Relaxed structures: amorphous As50Sn10Sb7Te33

A learned potential made each cell by melting and quenching, and DFT then relaxed it at 0 K.

A cell of the glass, with its volume free (As49Sb7Sn10Te32), relaxed in r2SCAN+rVV10:
98
Lattice="14.3425 0 0 0 14.3425 0 0 0 14.3425" pbc="T T T"
Te 13.374 13.451 0.02
As 13.051 2.096 0.513
Te 1.839 5.271 0.943
As 3.873 9.708 1.07
As 2.189 1.236 1.42
As 14.132 10.619 1.439
Te 6.894 11.735 1.628
As 7.857 4.424 1.716
As 0.284 8.272 2.043
Sn 10.216 6.931 2.139
Sn 14.193 3.824 2.245
Te 5.465 3.517 2.344
Sn 6.592 0.316 2.375
Te 11.274 13.355 2.356
Sb 10.77 1.758 2.469
Te 11.211 9.556 2.452
As 2.686 8.194 2.631
Te 3.738 13.844 2.583
As 6.594 8.275 2.946
As 1.019 11.644 3.321
Te 11.836 5.038 3.424
As 7.956 6.21 3.426
As 0.089 13.923 3.388
Sn 3.345 5.455 3.706
As 8.525 11.615 3.68
Sb 13.156 8.372 4.286
As 3.456 9.832 4.286
Te 1.446 3.157 4.461
As 8.359 9.247 4.486
As 6.393 12.037 4.905
Te 11.969 1.861 5.029
As 5.179 8.2 5.046
As 12.577 13.646 5.014
Sb 2.074 0.255 5.204
As 14.227 10.637 5.259
As 5.412 1.736 5.601
Te 1.26 6.802 5.586
As 1.891 9.368 6.144
Te 7.967 1.326 6.175
As 6.624 9.881 6.192
Te 5.307 4.243 6.415
Te 10.398 10.856 6.441
Te 3.415 12.241 6.553
Te 7.305 13.204 7.152
Te 14.086 0.242 7.289
Te 10.288 5.971 7.285
As 3.931 0.952 7.53
Te 14.269 4.128 7.902
As 12.27 9.669 7.933
As 0.359 12.217 8.25
As 3.71 3.344 8.347
Sb 2.01 6.04 8.475
As 9.07 7.973 8.514
Sb 10.071 12.781 8.48
As 9.212 4.055 8.734
Te 11.262 2.393 8.804
As 0.252 8.086 8.947
Te 4.673 8.221 9.298
As 12.602 11.605 9.405
Sb 3.826 11.966 9.4
As 6.045 6.033 9.525
As 5.151 14.291 9.579
As 1.741 1.039 9.736
As 10.996 8.766 9.872
As 13.143 3.632 10.216
Te 8.385 11.123 10.179
As 5.183 2.872 10.258
As 12.738 6.956 10.266
As 1.521 12.976 10.322
Te 8.597 0.933 10.384
As 1.502 9.574 10.355
As 8.053 7.033 10.587
As 9.66 5.173 10.897
As 13.967 1.383 11.035
As 3.73 1.133 11.284
Te 2.036 5.27 11.359
Sn 6.136 9.353 11.744
Sb 4.83 4.995 11.825
Sn 13.779 10.741 11.853
Sn 6.958 13.503 11.975
As 10.423 0.668 12.24
As 8.092 3.805 12.272
Sn 10.395 10.766 12.368
Sn 1.831 7.99 12.466
Te 4.74 11.781 12.606
Te 13.203 7.773 12.734
As 0.672 2.258 13.073
Te 11.775 4.038 13.541
As 1.491 0.073 13.704
As 9.629 2.515 13.735
As 9.781 6.845 13.85
Te 4.563 7.747 13.75
Te 9.223 13.139 13.805
Te 6.305 1.198 13.939
As 7.597 5.655 13.913
Te 8.596 9.199 14.069
Te 1.822 10.784 14.065
Sn 3.747 2.992 14.272

A cell of the glass, with its volume free (As51Sb7Sn10Te34), relaxed in r2SCAN+rVV10:
102
Lattice="14.5172 0 0 0 14.5172 0 0 0 14.5172" pbc="T T T"
As 8.482 4.334 0.11
Te 0.466 0.388 0.15
As 13.075 9.772 0.392
Te 3.208 0.756 0.504
As 6.006 12.07 0.608
As 5.306 4.161 0.727
Sb 10.509 13.36 0.717
Te 7.174 8.126 0.79
As 0.95 9.61 0.868
As 8.579 2.154 1.174
As 4.589 8.331 1.278
As 4.036 10.805 1.346
Sb 13.93 2.963 1.362
Sn 2.744 3.633 1.438
As 6.126 2.051 1.715
As 7.889 10.973 1.933
Te 11.691 1.382 2.193
As 8.439 5.49 2.324
As 12.612 11.369 2.315
Te 11.814 5.152 2.447
Te 1.539 6.213 2.726
As 5.962 5.404 2.801
Sn 13.223 7.709 2.874
Te 8.728 13.355 2.956
Te 10.918 9.533 3.162
Sb 2.531 14.323 3.206
As 5.091 13.477 3.411
Te 0.38 10.771 3.685
As 8.994 3.495 3.775
As 6.5 9.916 3.799
As 4.337 11.139 3.797
As 13.419 0.266 3.858
As 6.524 3.262 3.94
Te 2.799 2.379 4.304
Te 3.375 7.445 4.375
Te 8.899 7.26 4.946
Te 11.865 13.052 5.098
Te 13.21 2.377 5.367
Te 13.119 7.178 5.7
Sb 10.104 4.863 5.877
Te 5.578 13.931 5.944
As 14.017 11.901 6.034
As 1.107 13.818 5.953
As 0.442 5.389 6.146
Te 7.418 10.872 6.08
Sn 5.172 2.274 6.177
Te 6.065 5.943 6.235
As 2.404 6.762 6.695
As 10.984 10.001 6.83
As 8.359 3.105 7.034
As 0.505 1.475 7.113
As 3.94 4.715 7.118
As 8.836 8.789 7.117
Sb 4.696 9.688 7.286
As 10.116 1.432 7.707
Te 1.645 9.214 7.982
As 10.023 11.943 8.051
Sn 2.582 13.157 8.118
As 12.015 2.914 8.418
As 12.133 8.685 8.65
Te 0.246 5.027 8.79
As 13.331 0.849 8.867
Te 10.408 6.746 9.147
As 4.534 11.672 9.135
Te 6.494 13.384 9.225
As 12.17 12.091 9.294
Te 2.959 1.09 9.359
As 8.154 3.758 9.39
As 6.461 6.147 9.384
As 5.911 2.7 9.46
As 4.428 4.736 9.565
Te 5.626 8.61 9.691
Te 0.941 11.516 9.816
As 9.101 10.461 9.858
Sn 2.087 7.023 10.016
As 9.263 1.625 10.087
As 11.442 10.081 10.561
As 11.065 3.257 10.717
As 0.016 1.865 10.782
As 11.271 13.678 10.932
Sn 12.365 5.923 11.182
Sn 4.591 14.129 11.396
Te 14.384 8.083 11.571
Sb 8.832 12.49 11.6
Sb 0.682 14.031 11.848
Te 5.932 2.105 12.027
Te 6.65 5.901 12.02
Sn 3.065 10.186 12.02
As 12.555 2.045 12.266
Sn 8.053 8.394 12.465
Te 5.902 10.932 12.75
As 13.702 11.025 12.844
Te 1.652 4.16 12.893
As 12.764 13.328 12.864
As 13.534 4.071 13.403
Te 10.821 7.126 13.483
Te 3.651 7.553 13.482
Te 8.844 0.587 13.588
Te 9.795 10.941 13.797
As 1.416 11.454 13.89
Sn 0.85 6.919 14.119
As 10.917 4.706 14.464

A cell of the glass, with its volume free (As49Sb7Sn10Te32), relaxed in r2SCAN+rVV10:
98
Lattice="14.2165 0 0 0 14.2165 0 0 0 14.2165" pbc="T T T"
As 3.429 4.156 0.114
As 4.973 6.142 0.379
As 1.234 5.169 0.591
Te 8.703 8.601 0.648
As 0.103 2.91 0.673
As 2.707 10.104 0.674
As 11.572 1.032 0.856
As 9.436 2.276 1.109
Te 12.688 7.49 1.23
As 9.556 11.21 1.251
Te 6.498 14.158 1.408
Te 0.418 11.142 1.484
As 10.817 4.291 1.675
Te 6.683 4.535 1.699
As 3.811 7.161 2.319
As 10.707 13.411 2.315
Te 1.999 14.076 2.595
As 12.775 3.034 2.674
Sn 3.913 11.757 3.042
As 7.821 11.76 3.024
As 8.286 6.256 3.095
Te 5.685 8.806 3.092
Sn 0.84 8.755 3.303
Sb 11.071 8.491 3.378
Sb 4.302 1.363 3.559
As 3.862 5.063 3.656
Te 13.79 5.215 3.701
Te 12.531 12.301 3.796
As 8.852 13.916 3.908
As 9.734 4.433 3.953
Sn 14.154 0.617 4.621
Te 7.042 2.544 4.825
As 11.497 6.057 4.751
As 2.54 10.299 4.867
Te 8.711 10.336 5.117
Te 5.323 13.315 5.152
As 7.134 6.615 5.304
As 5.659 4.691 5.37
Te 13.066 9.164 5.361
Te 10.913 1.677 5.517
Te 2.622 6.437 5.581
Te 2.653 2.34 5.694
Sn 4.586 8.759 5.929
Sb 10.233 12.758 5.985
As 8.668 5.359 6.754
As 1.306 13.401 6.84
As 12.938 5.464 6.945
As 1.369 10.921 6.935
As 9.963 7.406 7.038
Te 12.899 2.851 7.273
Sn 8.589 2.319 7.388
Sn 3.805 0.092 7.51
Sb 3.802 4.472 7.524
Sb 6.589 11.469 7.489
Te 8.332 13.551 8.243
As 3.405 10.3 8.283
Te 8.047 8.674 8.402
As 11.545 6.525 8.74
As 0.428 0.29 8.909
Te 1.162 4.146 8.879
Te 4.609 6.975 8.873
Te 12.533 10.163 8.975
As 12.241 13.742 9.094
As 0.886 7.805 9.173
As 4.646 12.17 9.225
Te 6.322 3.066 9.304
Sn 7.424 5.745 9.302
Te 10.287 4.578 9.938
As 2.027 9.713 10.219
Sb 2.918 2.087 10.275
As 2.49 6.351 10.478
As 1.192 12.723 10.457
As 13.164 8.224 10.728
As 13.006 12.013 10.713
As 11.389 0.974 10.951
Sn 6.733 9.373 11.09
As 13.315 2.507 11.201
Te 9.385 10.672 11.483
Te 5.172 0.201 11.676
As 3.417 8.368 11.741
Te 4.372 4.111 11.774
Te 7.156 6.631 12.103
As 1.232 1.892 12.352
As 14.149 9.819 12.427
Te 0.028 5.68 12.513
Sn 9.842 5.588 12.729
As 1.095 13.712 12.741
Te 8.749 2.571 12.781
As 10.363 8.602 12.816
As 3.65 11.316 12.914
Te 11.349 13.531 13.066
As 12.582 3.699 13.239
As 1.633 8.337 13.461
Sb 8.147 12.592 13.54
As 3.491 13.677 13.593
Sn 5.995 2.156 13.742
Te 6.044 10.47 13.782
As 12.284 9.729 14.099

A cell of the glass, with its volume free (As51Sb7Sn10Te34), relaxed in r2SCAN+rVV10:
102
Lattice="14.4128 0 0 0 14.4128 0 0 0 14.4128" pbc="T T T"
As 8.445 0.868 0.229
Sn 0.854 8.112 0.195
As 13.576 1.663 0.592
Sn 11.207 7.819 0.674
Te 6.972 10.057 0.683
Te 10.9 14.173 0.707
Te 1.257 3.287 0.94
As 7.639 5.943 0.863
As 9.317 11.875 0.935
As 9.271 2.828 1.63
As 5.319 3.232 1.934
Te 13.057 9.795 1.864
Te 2.639 10.22 1.938
As 5.857 12.103 1.99
As 7.962 13.591 2.114
Sb 13.448 4.714 2.157
As 3.117 5.485 2.315
As 9.04 7.543 2.26
As 13.854 0.11 2.495
As 0.961 6.66 2.536
As 7.437 4.213 2.643
Te 3.597 14.344 2.726
As 4.776 7.358 2.774
As 9.69 10.677 3.117
As 5.867 1.159 3.185
Sn 11.847 1.653 3.543
Te 10.814 5.978 3.478
Sb 1.214 1.691 3.699
As 11.841 11.612 3.684
Te 1.115 11.629 3.787
As 3.426 8.899 4.108
Te 6.267 10.904 4.348
Te 3.172 4.259 4.625
As 1.067 7.898 4.605
As 8.643 12.094 4.836
Te 13.636 3.658 5.011
Sb 5.705 6.102 5.019
Sn 12.565 7.855 5.025
Sn 3.42 12.784 5.272
Te 8.627 1.679 5.384
Te 8.008 7.864 5.636
Sb 5.799 2.076 5.758
As 11.871 10.4 5.809
Te 11.721 14.285 5.962
Te 1.453 0.312 6.244
Sb 10.085 3.964 6.499
Sn 1.62 5.919 6.509
As 9.495 10.446 6.57
Te 4.161 7.517 6.942
Sn 13.929 12.56 7.047
Te 5.624 14.078 7.244
As 7.616 4.721 7.325
Te 12.386 6.494 7.533
As 12.902 1.726 7.578
As 8.286 6.969 8.144
Sb 0.646 9.24 8.099
Te 3.358 3.668 8.29
Sn 8.164 0.6 8.468
Te 2.749 11.101 8.479
Te 9.957 12.39 8.454
As 10.771 2.419 8.61
Te 6.537 10.372 8.88
Sn 10.799 8.464 8.95
Te 7.122 3.256 9.387
As 14.144 4.184 9.36
As 6.185 7.813 9.371
Te 13.628 14.326 9.398
As 2.376 1.521 9.484
As 1.949 7.227 9.658
Te 13.195 10.386 9.864
As 8.857 10.675 10.141
As 11.752 4.105 10.156
As 3.712 5.311 10.245
As 1.997 12.391 10.678
As 4.436 13.149 10.846
As 4.391 1.218 10.916
As 8.878 5.909 10.905
As 0.788 2.645 11.007
As 0.212 6.059 10.984
As 3.352 8.683 11.181
Te 7.866 0.106 11.348
As 11.077 7.051 11.316
Te 7.229 7.702 11.837
As 2.047 4.576 11.975
Sn 11.795 14.239 11.999
As 8.527 12.136 12.15
As 8.488 3.842 12.322
As 14.359 9.473 12.259
Te 11.86 2.761 12.417
As 2.178 10.547 12.366
As 6.38 10.887 12.648
Te 10.525 9.221 12.732
As 6.175 4.49 12.885
As 14.397 0.374 13.056
Te 3.46 1.689 13.319
Te 4.806 12.884 13.424
Te 3.471 7.406 13.465
Sb 13.036 11.307 13.729
Te 13.157 6.041 13.909
As 5.936 2.372 14.086
Te 0.983 12.745 14.329
As 9.616 4.671 14.394

A cell of the glass, with its volume free (As49Sb7Sn10Te32), relaxed in r2SCAN+rVV10:
98
Lattice="14.3306 0 0 0 14.3306 0 0 0 14.3306" pbc="T T T"
Te 6.753 0.747 0.264
Sn 6.312 9.13 0.289
As 2.84 12.256 0.265
As 1.279 5.553 0.374
Te 4.772 6.38 0.464
Sb 10.224 4.396 0.826
Sn 6.463 12.305 0.923
As 2.422 1.654 1.152
Sn 12.304 1.029 1.517
As 2.018 10.178 1.525
Te 12.393 9.506 1.715
Te 12.64 3.881 2.171
As 9.917 7.427 2.176
As 3.108 13.834 2.186
As 4.243 9.55 2.28
As 10.486 11.254 2.295
As 0.751 13.213 2.505
Te 1.265 6.924 2.718
As 8.645 9.559 2.672
Te 9.565 0.488 2.837
Te 8.63 3.187 2.813
Te 7.517 6.283 2.91
As 3.907 7.149 2.85
As 1.232 2.503 3.167
Te 4.977 3.326 3.646
As 0.967 11.032 3.653
Te 7.14 12.239 3.748
As 13.988 0.653 3.772
As 12.642 8.808 4.336
As 10.638 7.31 4.534
As 3.157 1.655 4.599
Sn 5.083 10.408 4.749
Sn 11.278 13.672 4.903
As 9.016 9.188 5.118
As 11.116 10.566 5.167
Te 2.808 12.022 5.226
Te 13.945 4.732 5.543
As 6.196 3.729 5.914
Sn 7.351 6.425 5.878
As 1.957 8.588 5.908
As 7.79 1.758 5.967
As 2.17 5.234 6.046
As 4.291 8.053 6.1
Te 11.58 1.935 6.198
Te 5.869 14.307 6.159
As 2.513 2.842 6.647
Te 9.833 5.186 6.749
Sn 0.014 0.954 6.805
Te 9.338 12.855 7.131
Te 13.866 12.367 7.579
As 4.615 3.227 7.883
Te 12.944 7.985 7.915
Sb 11.271 10.8 7.905
Te 6.064 11.047 8.1
Sb 13.468 4.86 8.329
As 8.105 1.745 8.422
As 4.639 8.736 8.43
As 1.759 5.515 8.491
Sb 1.403 8.285 8.491
Te 2.767 14.035 8.486
Sb 10.589 0.658 8.613
As 5.177 0.852 8.556
As 3.455 11.464 8.595
As 8.533 4.138 8.803
Te 9.142 8.752 8.828
Te 6.128 6.665 8.958
Te 14.05 2.179 9.561
As 10.571 3.396 9.947
Sn 2.553 2.78 10.011
Sn 13.808 13.093 10.425
Sb 11.769 8.433 10.555
As 11.156 5.552 10.976
Sn 8.24 10.401 11.076
Sb 3.773 11.903 11.217
As 5.864 3.77 11.293
Te 11.575 11.331 11.309
As 2.962 6.35 11.426
As 8.743 6.036 11.457
As 5.463 6.211 11.507
As 9.275 14.227 11.484
Te 1.128 10.964 11.635
Te 6.481 0.09 11.91
As 9.405 2.413 11.9
Te 5.242 9.579 11.869
Te 3.583 0.878 12.224
Te 14.148 7.81 12.221
As 2.243 4.164 12.272
As 12.745 4.351 12.445
As 7.801 4.153 12.847
Te 9.035 8.12 13.034
As 10.821 13.55 13.138
As 4.345 3.217 13.225
As 11.258 2.541 13.511
As 2.538 7.442 13.619
Te 0.45 0.986 13.841
As 13.242 6.178 14.092
Te 9.28 11.667 14.262
As 0.398 12.687 14.292

A cell of the glass, with its volume free (As51Sb7Sn10Te34), relaxed in r2SCAN+rVV10:
102
Lattice="14.5749 0 0 0 14.5749 0 0 0 14.5749" pbc="T T T"
Te 14.009 1.586 0.057
Sb 11.877 7.11 0.139
Te 4.045 1.252 0.313
Sn 2.221 3.58 0.307
As 7.082 9.315 0.275
As 4.692 4.978 0.706
Te 8.254 6.973 0.721
As 3.082 12.498 0.72
As 3.146 8.646 0.811
As 12.205 12.307 0.951
As 8.17 12.923 1.011
Te 8.267 2.837 1.184
As 14.249 13.785 1.158
As 1.68 10.546 1.268
As 8.963 10.55 1.423
Te 10.446 14.212 1.434
Te 12.433 4.767 1.889
Te 5.295 9.43 2.296
Te 1.723 7.137 2.4
Te 12.106 8.94 2.729
Te 1.655 3.067 3.219
Sn 4.73 6.18 3.215
Sb 3.701 0.942 3.685
As 2.12 13.157 3.695
Te 6.013 13.435 3.689
As 13.296 2.024 3.783
Sn 0.307 9.47 3.797
Te 8.041 10.513 3.987
Te 5.687 3.408 4.091
Sn 12.319 6.516 4.098
As 9.042 8.102 4.24
As 7.746 0.821 4.275
Te 12.62 11.998 4.452
Sn 14.402 14.225 4.475
As 9.842 14.019 4.633
As 10.975 1.668 4.74
Sn 8.961 4.402 4.703
Te 3.197 9.786 5.049
Te 7.016 6.709 5.193
Sn 2.304 5.008 5.337
Te 0.029 7.255 5.828
As 13.36 3.364 5.896
As 2.727 12.272 5.947
As 10.929 5.792 6.237
As 5.045 13.051 6.2
Te 3.771 0.753 6.616
Te 4.777 4.123 6.591
As 9.586 7.797 6.651
As 7.389 0.893 6.785
As 1.063 3.043 6.899
As 4.297 8.201 6.891
As 11.876 1.664 7.037
As 12.396 12.089 7.075
As 9.503 14.192 7.103
As 11.288 9.532 7.181
Te 8.63 11.733 7.218
Te 8.559 3.216 7.325
Te 13.894 14.409 7.291
As 14.485 10.759 7.636
As 13.426 8.511 7.878
As 6.317 9.26 7.984
As 2.644 8.367 8.734
As 3.156 10.81 8.748
Te 1.302 4.745 8.94
As 6.266 7 9.093
Te 5.8 13.172 9.284
Te 10.925 9.484 9.825
As 5.32 10.624 9.903
Sn 10.191 5.327 10.014
Sb 8.758 11.363 10.035
Te 14.138 11.537 10.11
Sb 8.245 0.737 10.164
Te 0.98 0.763 10.286
As 13.463 5.58 10.337
As 10.281 13.537 10.254
Te 4.698 2.375 10.354
As 4.39 7.919 10.437
Te 12.114 2.301 10.498
As 2.103 11.926 10.69
Te 8.102 7.359 11.11
As 9.634 2.813 11.23
Sb 2.11 3.048 11.29
Te 14.12 7.91 11.317
Sb 4.641 14.373 11.657
Te 3.401 6.024 11.905
Sn 13.412 0.191 12.139
As 2.413 10.027 12.237
As 7.145 0.344 12.61
As 13.572 4.663 12.634
As 10.331 13.704 12.682
As 11.174 5.266 12.752
As 7.259 5.813 13.138
As 11.916 11.842 13.064
As 8.122 12.689 13.102
Te 10.407 9.704 13.215
Te 4.472 11.328 13.339
As 14.418 6.827 13.702
As 0.507 10.642 13.684
As 5.075 6.851 13.755
As 1.087 13.062 13.819
Sn 10.546 2.72 13.89
Sb 6.117 3.034 13.988
